Relaxed structures from a DFT study of these cases:
- the etch step (*Si)SiF3 + F2(g) → *SiF + SiF4(g) (F2 breaking the last Si-Si back bond; once the site has reacted with 2 HF) on Si(111), with one H on each top Si atom
- the etch step F2(g) → F (on a further H) + F (on a further Si), with the surface's Si-H parted, which frees HF (the first reaction of F2 near the Si-Si back bond of (*Si)SiF3; once the site has reacted with 2 HF) on Si(111), with one H on each top Si atom

They can include metastable forms and reference structures, such as a clean host or a free molecule. Learned potentials proposed many of the starting structures, and made any amorphous part.

A slab (F3H19Si54), relaxed in r2SCAN+rVV10 with the first 27 atoms held:
76
Lattice="11.531 0 0 -5.7655 9.9861 0 0 0 25" pbc="T T F"
H 1.922 1.11 6
H 5.765 1.11 6
H 9.609 1.11 6
H 0 4.438 6
H 3.844 4.438 6
H 7.687 4.438 6
H -1.922 7.767 6
H 1.922 7.767 6
H 5.766 7.767 6
Si 1.922 1.11 7.496
Si 5.765 1.11 7.496
Si 9.609 1.11 7.496
Si 0 4.438 7.496
Si 3.844 4.438 7.496
Si 7.687 4.438 7.496
Si -1.922 7.767 7.496
Si 1.922 7.767 7.496
Si 5.766 7.767 7.496
Si 0 0 8.28
Si 3.844 0 8.28
Si 7.687 0 8.28
Si -1.922 3.329 8.28
Si 1.922 3.329 8.28
Si 5.766 3.329 8.28
Si -3.844 6.657 8.28
Si 0 6.657 8.28
Si 3.844 6.657 8.28
Si 1.919 3.335 10.643
Si 5.771 3.334 10.649
Si 9.609 3.314 10.624
Si -3.827 6.665 10.608
Si -0.032 6.678 10.595
Si 3.842 6.65 10.627
Si 1.925 9.977 10.629
Si 5.768 9.976 10.627
Si 3.846 0.062 10.673
Si 1.876 5.573 11.347
Si 0.001 2.206 11.411
Si 7.69 2.206 11.422
Si -1.92 5.535 11.388
Si 5.791 5.561 11.393
Si -3.83 8.876 11.399
Si -0.006 8.88 11.406
Si 3.848 8.863 11.415
Si 3.846 2.298 11.56
Si -1.901 5.493 13.725
Si 1.82 5.518 13.665
Si 5.901 5.539 13.73
Si -3.841 8.782 13.737
Si 0.037 8.767 13.747
Si 0.002 2.16 13.756
Si 7.692 2.166 13.772
Si 3.856 8.82 13.766
H 3.013 4.698 13.942
Si 3.849 2.076 13.993
H 4.71 4.774 14.155
Si 9.614 1.052 14.527
Si -0.016 4.378 14.512
Si 7.757 4.386 14.531
Si -1.907 7.698 14.513
Si 1.957 7.677 14.526
Si 5.776 7.715 14.538
Si 1.861 0.965 14.551
Si 5.834 0.954 14.558
H 1.726 0.9 16.035
H 5.931 0.911 16.048
H 9.621 1.065 16.022
Si 3.945 3.279 16.014
H -0.018 4.425 16.003
H 7.834 4.443 16.017
H -1.912 7.701 16.007
H 1.93 7.67 16.019
H 5.799 7.731 16.031
F 5.357 3.872 16.427
F 2.899 4.422 16.356
F 3.676 2.162 17.108

A slab (F5H19Si54), relaxed in r2SCAN+rVV10 with the first 27 atoms held:
78
Lattice="11.531 0 0 -5.7655 9.9861 0 0 0 25" pbc="T T F"
H 1.922 1.11 6
H 5.765 1.11 6
H 9.609 1.11 6
H 0 4.438 6
H 3.844 4.438 6
H 7.687 4.438 6
H -1.922 7.767 6
H 1.922 7.767 6
H 5.766 7.767 6
Si 1.922 1.11 7.496
Si 5.765 1.11 7.496
Si 9.609 1.11 7.496
Si 0 4.438 7.496
Si 3.844 4.438 7.496
Si 7.687 4.438 7.496
Si -1.922 7.767 7.496
Si 1.922 7.767 7.496
Si 5.766 7.767 7.496
Si 0 0 8.28
Si 3.844 0 8.28
Si 7.687 0 8.28
Si -1.922 3.329 8.28
Si 1.922 3.329 8.28
Si 5.766 3.329 8.28
Si -3.844 6.657 8.28
Si 0 6.657 8.28
Si 3.844 6.657 8.28
Si 7.665 0.01 10.63
Si 1.947 3.355 10.607
Si 5.829 3.369 10.628
Si 7.702 6.616 10.6
Si -0.066 6.683 10.597
Si 3.808 6.675 10.638
Si 5.773 9.937 10.6
Si 3.816 0.072 10.654
Si -1.808 3.248 10.734
Si 3.886 2.351 11.447
Si -1.93 5.504 11.42
Si 1.838 5.579 11.353
Si 5.754 5.585 11.399
Si -3.846 8.826 11.352
Si -0.042 8.894 11.388
Si 3.82 8.9 11.427
Si 7.716 2.218 11.451
Si 0.221 2.079 11.552
Si 1.343 1.336 13.7
Si 1.663 5.559 13.671
Si 5.768 5.633 13.74
Si -0.089 8.813 13.722
Si -4.037 8.983 13.673
Si 3.59 2.148 13.809
Si 7.504 2.23 13.794
Si -2.092 5.629 13.753
Si 3.743 8.915 13.783
H 2.832 4.735 14.019
H 4.546 4.915 14.172
Si 5.578 1.01 14.477
Si 1.839 7.737 14.507
Si 5.665 7.822 14.537
Si -2.101 7.881 14.49
Si 7.59 4.456 14.55
Si -0.22 4.656 14.737
Si 9.294 1.064 14.786
Si -0.227 2.303 15.115
Si 3.618 3.227 15.896
H 5.616 0.975 15.97
H 7.656 4.492 16.039
H 1.827 7.715 16
H 5.725 7.815 16.026
H -2.069 7.861 15.981
H -0.163 5.194 16.131
H 8.866 0.774 16.191
F 5.051 3.658 16.416
F 2.646 4.391 16.353
F 0.131 2.175 16.686
F -4.023 9.782 16.703
H 2.114 0.617 16.937
F 3.187 2.029 16.878

A slab (FH19Si53), relaxed in r2SCAN+rVV10 with the first 27 atoms held:
73
Lattice="11.531 0 0 -5.7655 9.9861 0 0 0 25" pbc="T T F"
H 1.922 1.11 6
H 5.766 1.11 6
H 9.609 1.11 6
H 0 4.438 6
H 3.844 4.438 6
H 7.687 4.438 6
H -1.922 7.767 6
H 1.922 7.767 6
H 5.766 7.767 6
Si 1.922 1.11 7.496
Si 5.766 1.11 7.496
Si 9.609 1.11 7.496
Si 0 4.438 7.496
Si 3.844 4.438 7.496
Si 7.687 4.438 7.496
Si -1.922 7.767 7.496
Si 1.922 7.767 7.496
Si 5.766 7.767 7.496
Si 0 0 8.28
Si 3.844 0 8.28
Si 7.687 0 8.28
Si -1.922 3.329 8.28
Si 1.922 3.329 8.28
Si 5.766 3.329 8.28
Si -3.844 6.658 8.28
Si 0 6.658 8.28
Si 3.844 6.658 8.28
Si 1.918 3.338 10.64
Si 5.762 3.323 10.641
Si 9.613 3.317 10.628
Si -3.823 6.651 10.611
Si -0.016 6.673 10.608
Si 3.85 6.653 10.627
Si 1.922 9.982 10.627
Si 5.764 9.976 10.627
Si 3.833 0.048 10.657
Si 0.005 2.206 11.415
Si 7.689 2.211 11.416
Si -1.908 5.534 11.409
Si 5.792 5.548 11.386
Si 1.9 5.571 11.377
Si -3.841 8.862 11.396
Si -0.014 8.888 11.398
Si 3.843 8.867 11.415
Si 3.833 2.277 11.533
Si 5.909 5.513 13.718
Si 1.847 5.614 13.706
Si -3.881 8.742 13.733
Si -0.018 8.859 13.738
Si 0.016 2.172 13.764
Si 7.707 2.192 13.766
Si -1.849 5.503 13.758
Si 3.838 8.841 13.765
Si 3.8 2.004 13.933
H 4.806 4.678 14.204
H 3.117 5.038 14.153
Si 1.842 0.919 14.54
Si 9.622 1.074 14.527
Si 0.052 4.39 14.533
Si 7.786 4.408 14.526
Si -1.917 7.721 14.516
Si 5.732 7.682 14.53
Si 1.885 7.785 14.517
Si 5.818 1.044 14.557
F 3.648 3.213 15.014
H 1.814 0.903 16.035
H 9.62 1.082 16.023
H 0.044 4.418 16.027
H 7.761 4.428 16.02
H -1.921 7.741 16.011
H 5.771 7.705 16.024
H 1.871 7.773 16.012
H 5.857 0.99 16.051

A slab (FH19Si53), relaxed in r2SCAN+rVV10 with the first 27 atoms held:
73
Lattice="11.531 0 0 -5.7655 9.9861 0 0 0 25" pbc="T T F"
H 1.922 1.11 6
H 5.766 1.11 6
H 9.609 1.11 6
H 0 4.438 6
H 3.844 4.438 6
H 7.687 4.438 6
H -1.922 7.767 6
H 1.922 7.767 6
H 5.766 7.767 6
Si 1.922 1.11 7.496
Si 5.766 1.11 7.496
Si 9.609 1.11 7.496
Si 0 4.438 7.496
Si 3.844 4.438 7.496
Si 7.687 4.438 7.496
Si -1.922 7.767 7.496
Si 1.922 7.767 7.496
Si 5.766 7.767 7.496
Si 0 0 8.28
Si 3.844 0 8.28
Si 7.687 0 8.28
Si -1.922 3.329 8.28
Si 1.922 3.329 8.28
Si 5.766 3.329 8.28
Si -3.844 6.658 8.28
Si 0 6.658 8.28
Si 3.844 6.658 8.28
Si 1.924 3.329 10.642
Si 5.767 3.332 10.64
Si 9.609 3.317 10.627
Si -3.826 6.665 10.609
Si -0.02 6.661 10.608
Si 3.842 6.652 10.627
Si 1.923 9.978 10.626
Si 5.766 9.98 10.627
Si 3.847 0.051 10.657
Si 0.003 2.21 11.415
Si 7.686 2.208 11.414
Si -1.925 5.534 11.409
Si 1.895 5.559 11.382
Si 5.789 5.562 11.381
Si -3.832 8.879 11.396
Si -0.006 8.873 11.396
Si 3.846 8.867 11.413
Si 3.848 2.279 11.538
Si 1.803 5.555 13.711
Si 5.874 5.575 13.711
Si -3.846 8.813 13.736
Si 0.02 8.787 13.734
Si -0.004 2.185 13.764
Si 7.688 2.18 13.763
Si -1.935 5.503 13.758
Si 3.847 8.841 13.763
Si 3.856 2.001 13.94
H 2.975 4.811 14.175
H 4.67 4.891 14.189
Si 5.841 0.966 14.547
Si 9.609 1.074 14.526
Si -0.038 4.401 14.528
Si 7.7 4.396 14.53
Si -1.92 7.721 14.516
Si 1.93 7.723 14.523
Si 5.778 7.746 14.522
Si 1.858 0.994 14.551
F 3.886 3.197 15.045
H 5.879 0.933 16.041
H 1.822 0.956 16.045
H 9.609 1.083 16.021
H -0.023 4.425 16.023
H 7.693 4.42 16.024
H -1.918 7.741 16.011
H 1.902 7.734 16.018
H 5.801 7.749 16.016

A slab (F3H19Si54), relaxed in r2SCAN+rVV10 with the first 27 atoms held:
76
Lattice="11.531 0 0 -5.7655 9.9861 0 0 0 27.5" pbc="T T F"
H 1.922 1.11 6
H 5.765 1.11 6
H 9.609 1.11 6
H 0 4.438 6
H 3.844 4.438 6
H 7.687 4.438 6
H -1.922 7.767 6
H 1.922 7.767 6
H 5.766 7.767 6
Si 1.922 1.11 7.496
Si 5.765 1.11 7.496
Si 9.609 1.11 7.496
Si 0 4.438 7.496
Si 3.844 4.438 7.496
Si 7.687 4.438 7.496
Si -1.922 7.767 7.496
Si 1.922 7.767 7.496
Si 5.766 7.767 7.496
Si 0 0 8.28
Si 3.844 0 8.28
Si 7.687 0 8.28
Si -1.922 3.329 8.28
Si 1.922 3.329 8.28
Si 5.766 3.329 8.28
Si -3.844 6.657 8.28
Si 0 6.657 8.28
Si 3.844 6.657 8.28
Si 1.919 3.335 10.643
Si 5.771 3.334 10.649
Si 9.609 3.314 10.624
Si -3.827 6.665 10.608
Si -0.032 6.678 10.595
Si 3.842 6.65 10.627
Si 1.925 9.977 10.629
Si 5.768 9.976 10.627
Si 3.846 0.062 10.673
Si 1.876 5.573 11.347
Si 0.001 2.206 11.411
Si 7.69 2.206 11.422
Si -1.92 5.535 11.388
Si 5.791 5.561 11.393
Si -3.83 8.876 11.399
Si -0.006 8.88 11.406
Si 3.848 8.863 11.415
Si 3.846 2.298 11.56
Si -1.901 5.493 13.725
Si 1.82 5.518 13.665
Si 5.901 5.539 13.73
Si -3.841 8.782 13.737
Si 0.037 8.767 13.746
Si 0.002 2.16 13.756
Si 7.692 2.166 13.772
Si 3.856 8.82 13.766
H 3.013 4.698 13.942
Si 3.849 2.076 13.993
H 4.709 4.774 14.155
Si 9.614 1.052 14.527
Si -0.016 4.378 14.512
Si 7.757 4.386 14.531
Si -1.907 7.698 14.513
Si 1.957 7.677 14.526
Si 5.776 7.715 14.538
Si 1.861 0.965 14.551
Si 5.834 0.954 14.558
H 1.726 0.9 16.035
H 5.931 0.911 16.048
H 9.621 1.065 16.022
Si 3.945 3.279 16.014
H -0.018 4.425 16.003
H 7.834 4.443 16.017
H -1.912 7.701 16.007
H 1.93 7.67 16.019
H 5.799 7.731 16.031
F 5.357 3.872 16.427
F 2.899 4.422 16.356
F 3.676 2.162 17.108

A slab (F5H19Si54), relaxed in r2SCAN+rVV10 with the first 27 atoms held:
78
Lattice="11.531 0 0 -5.7655 9.9861 0 0 0 27.5" pbc="T T F"
H 1.922 1.11 6
H 5.765 1.11 6
H 9.609 1.11 6
H 0 4.438 6
H 3.844 4.438 6
H 7.687 4.438 6
H -1.922 7.767 6
H 1.922 7.767 6
H 5.766 7.767 6
Si 1.922 1.11 7.496
Si 5.765 1.11 7.496
Si 9.609 1.11 7.496
Si 0 4.438 7.496
Si 3.844 4.438 7.496
Si 7.687 4.438 7.496
Si -1.922 7.767 7.496
Si 1.922 7.767 7.496
Si 5.766 7.767 7.496
Si 0 0 8.28
Si 3.844 0 8.28
Si 7.687 0 8.28
Si -1.922 3.329 8.28
Si 1.922 3.329 8.28
Si 5.766 3.329 8.28
Si -3.844 6.657 8.28
Si 0 6.657 8.28
Si 3.844 6.657 8.28
Si 1.919 3.335 10.644
Si 5.772 3.335 10.648
Si 9.609 3.314 10.624
Si -3.826 6.666 10.607
Si -0.03 6.677 10.596
Si 3.843 6.65 10.627
Si 1.925 9.977 10.629
Si 5.767 9.975 10.627
Si 3.846 0.062 10.673
Si 0 2.206 11.411
Si 7.69 2.206 11.421
Si -1.92 5.534 11.389
Si 1.878 5.572 11.352
Si 5.794 5.562 11.39
Si -3.83 8.876 11.401
Si -0.006 8.879 11.406
Si 3.847 8.863 11.415
Si 3.846 2.299 11.559
Si -1.905 5.492 13.726
Si 1.817 5.52 13.672
Si 5.899 5.537 13.725
Si -3.845 8.78 13.739
Si 0.035 8.767 13.747
Si 0.001 2.161 13.757
Si 7.692 2.166 13.77
Si 3.854 8.819 13.766
Si 3.849 2.073 13.99
H 3.009 4.704 13.962
H 4.706 4.768 14.137
Si 9.614 1.051 14.527
Si -0.021 4.378 14.514
Si 7.753 4.385 14.53
Si -1.909 7.698 14.514
Si 1.953 7.68 14.528
Si 5.772 7.711 14.538
Si 1.86 0.964 14.552
Si 5.835 0.954 14.556
H 1.728 0.903 16.036
H 5.935 0.913 16.046
H 9.62 1.065 16.021
Si 3.927 3.27 16.014
H -0.028 4.425 16.006
H 7.822 4.439 16.017
H -1.914 7.7 16.008
H 1.927 7.674 16.021
H 5.796 7.725 16.031
F 5.313 3.919 16.429
F 2.833 4.36 16.372
F 3.711 2.129 17.099
F 3.695 1.486 19.557
F 3.683 1.101 20.903

A slab (F5H19Si54), relaxed in r2SCAN+rVV10 with the first 27 atoms held:
78
Lattice="11.531 0 0 -5.7655 9.9861 0 0 0 27.5" pbc="T T F"
H 1.922 1.11 6
H 5.765 1.11 6
H 9.609 1.11 6
H 0 4.438 6
H 3.844 4.438 6
H 7.687 4.438 6
H -1.922 7.767 6
H 1.922 7.767 6
H 5.766 7.767 6
Si 1.922 1.11 7.496
Si 5.765 1.11 7.496
Si 9.609 1.11 7.496
Si 0 4.438 7.496
Si 3.844 4.438 7.496
Si 7.687 4.438 7.496
Si -1.922 7.767 7.496
Si 1.922 7.767 7.496
Si 5.766 7.767 7.496
Si 0 0 8.28
Si 3.844 0 8.28
Si 7.687 0 8.28
Si -1.922 3.329 8.28
Si 1.922 3.329 8.28
Si 5.766 3.329 8.28
Si -3.844 6.657 8.28
Si 0 6.657 8.28
Si 3.844 6.657 8.28
Si 1.918 3.335 10.644
Si 5.771 3.335 10.648
Si 9.609 3.314 10.624
Si -3.825 6.667 10.607
Si -0.03 6.677 10.596
Si 3.843 6.651 10.627
Si 1.925 9.977 10.629
Si 5.767 9.975 10.627
Si 3.846 0.062 10.673
Si 0 2.206 11.411
Si 7.69 2.206 11.421
Si -1.92 5.534 11.389
Si 1.878 5.572 11.351
Si 5.794 5.563 11.388
Si -3.831 8.876 11.401
Si -0.006 8.879 11.406
Si 3.847 8.863 11.415
Si 3.845 2.299 11.559
Si -1.905 5.492 13.727
Si 1.817 5.52 13.671
Si 5.898 5.537 13.722
Si -3.846 8.779 13.739
Si 0.034 8.768 13.747
Si -0.001 2.161 13.757
Si 7.69 2.166 13.771
Si 3.853 8.82 13.766
Si 3.846 2.073 13.991
H 3.009 4.704 13.962
H 4.705 4.767 14.132
Si 9.612 1.052 14.527
Si -0.021 4.379 14.514
Si 7.752 4.385 14.53
Si -1.909 7.698 14.515
Si 1.952 7.68 14.528
Si 5.77 7.71 14.537
Si 1.858 0.963 14.551
Si 5.833 0.955 14.557
H 1.728 0.904 16.036
H 5.933 0.913 16.047
H 9.616 1.067 16.022
Si 3.931 3.269 16.016
H -0.026 4.425 16.005
H 7.821 4.442 16.017
H -1.914 7.7 16.009
H 1.927 7.674 16.021
H 5.793 7.722 16.031
F 5.334 3.901 16.413
F 2.861 4.383 16.372
F 3.707 2.144 17.11
F 5.606 4.369 18.866
F 5.67 4.608 20.246

A slab (F5H19Si54), relaxed in r2SCAN+rVV10 with the first 27 atoms held:
78
Lattice="11.531 0 0 -5.7655 9.9861 0 0 0 27.5" pbc="T T F"
H 1.922 1.11 6
H 5.765 1.11 6
H 9.609 1.11 6
H 0 4.438 6
H 3.844 4.438 6
H 7.687 4.438 6
H -1.922 7.767 6
H 1.922 7.767 6
H 5.766 7.767 6
Si 1.922 1.11 7.496
Si 5.765 1.11 7.496
Si 9.609 1.11 7.496
Si 0 4.438 7.496
Si 3.844 4.438 7.496
Si 7.687 4.438 7.496
Si -1.922 7.767 7.496
Si 1.922 7.767 7.496
Si 5.766 7.767 7.496
Si 0 0 8.28
Si 3.844 0 8.28
Si 7.687 0 8.28
Si -1.922 3.329 8.28
Si 1.922 3.329 8.28
Si 5.766 3.329 8.28
Si -3.844 6.657 8.28
Si 0 6.657 8.28
Si 3.844 6.657 8.28
Si 5.77 3.339 10.643
Si 9.61 3.31 10.619
Si -3.802 6.687 10.59
Si -0.01 6.663 10.613
Si 3.845 6.651 10.626
Si 1.914 9.972 10.628
Si 5.763 9.978 10.63
Si 3.845 0.062 10.675
Si 1.918 3.332 10.651
Si 5.822 5.584 11.329
Si -0.002 2.206 11.424
Si 7.688 2.205 11.403
Si -1.921 5.529 11.374
Si 1.903 5.557 11.405
Si -3.835 8.885 11.414
Si -0.015 8.872 11.417
Si 3.84 8.863 11.412
Si 3.844 2.298 11.564
Si 5.855 5.505 13.645
Si 7.685 2.158 13.745
Si -1.959 5.49 13.702
Si 1.768 5.55 13.745
Si -0.005 2.168 13.773
Si -3.876 8.764 13.76
Si -0.022 8.786 13.762
Si 3.816 8.823 13.764
H 4.656 4.673 13.851
Si 3.834 2.08 14.001
H 2.955 4.79 14.206
Si 9.603 1.055 14.527
Si -0.092 4.389 14.527
Si 7.694 4.372 14.501
Si -1.945 7.674 14.531
Si 5.717 7.67 14.502
Si 1.848 0.956 14.574
Si 5.828 0.977 14.559
Si 1.899 7.726 14.553
H 6.002 0.939 16.037
H 9.589 1.072 16.02
Si 3.688 3.385 15.961
H 7.689 4.421 15.992
H -0.189 4.454 16.011
H -1.941 7.593 16.015
H 1.889 7.738 16.045
H 1.742 0.934 16.062
F 5.729 7.665 16.113
F 4.599 4.643 16.271
F 2.227 3.783 16.428
F 4.129 2.359 17.122
F -1.845 9.715 17.258
H 3.995 0.651 17.361

A slab (F5H19Si54), relaxed in r2SCAN+rVV10 with the first 27 atoms held:
78
Lattice="11.531 0 0 -5.7655 9.9861 0 0 0 27.5" pbc="T T F"
H 1.922 1.11 6
H 5.765 1.11 6
H 9.609 1.11 6
H 0 4.438 6
H 3.844 4.438 6
H 7.687 4.438 6
H -1.922 7.767 6
H 1.922 7.767 6
H 5.766 7.767 6
Si 1.922 1.11 7.496
Si 5.765 1.11 7.496
Si 9.609 1.11 7.496
Si 0 4.438 7.496
Si 3.844 4.438 7.496
Si 7.687 4.438 7.496
Si -1.922 7.767 7.496
Si 1.922 7.767 7.496
Si 5.766 7.767 7.496
Si 0 0 8.28
Si 3.844 0 8.28
Si 7.687 0 8.28
Si -1.922 3.329 8.28
Si 1.922 3.329 8.28
Si 5.766 3.329 8.28
Si -3.844 6.657 8.28
Si 0 6.657 8.28
Si 3.844 6.657 8.28
Si -1.88 3.335 10.591
Si 5.741 3.352 10.613
Si -3.818 6.636 10.597
Si 0.006 6.711 10.585
Si 3.791 6.673 10.611
Si 5.767 9.938 10.631
Si 3.85 0.032 10.681
Si 7.696 0.111 10.734
Si 1.921 3.292 10.656
Si -1.866 5.542 11.342
Si 1.862 5.534 11.341
Si 5.74 5.578 11.301
Si -0.009 2.159 11.425
Si -3.827 8.835 11.405
Si 0.02 8.896 11.441
Si 3.827 8.868 11.443
Si 7.699 2.439 11.522
Si 3.865 2.256 11.577
Si 5.93 5.278 13.59
Si 7.715 3.727 13.653
Si -1.979 5.231 13.651
Si 1.778 5.383 13.653
Si -3.839 8.649 13.741
Si -0.015 2.013 13.778
Si -0.002 8.563 13.766
Si 3.899 8.601 13.782
H 2.95 4.514 13.869
Si 3.876 1.962 14.015
H 4.677 4.594 13.979
Si -0.061 4.232 14.507
Si -1.973 7.442 14.497
Si 5.844 7.443 14.509
Si 1.956 7.52 14.536
Si 1.878 0.843 14.562
Si 5.685 0.656 14.815
Si 9.776 0.75 14.762
Si 7.714 1.889 15.07
H 1.761 0.811 16.048
Si 3.991 3.277 15.975
H -0.074 4.336 15.996
H 5.847 7.447 16.001
H -1.958 7.464 15.988
H 1.928 7.531 16.029
H 5.336 0.391 16.246
H 10.229 0.556 16.176
F 5.454 3.798 16.318
F 3.048 4.521 16.257
F 7.77 2.33 16.649
F 8.154 4.972 16.627
H 7.89 4.104 16.85
F 3.647 2.269 17.147
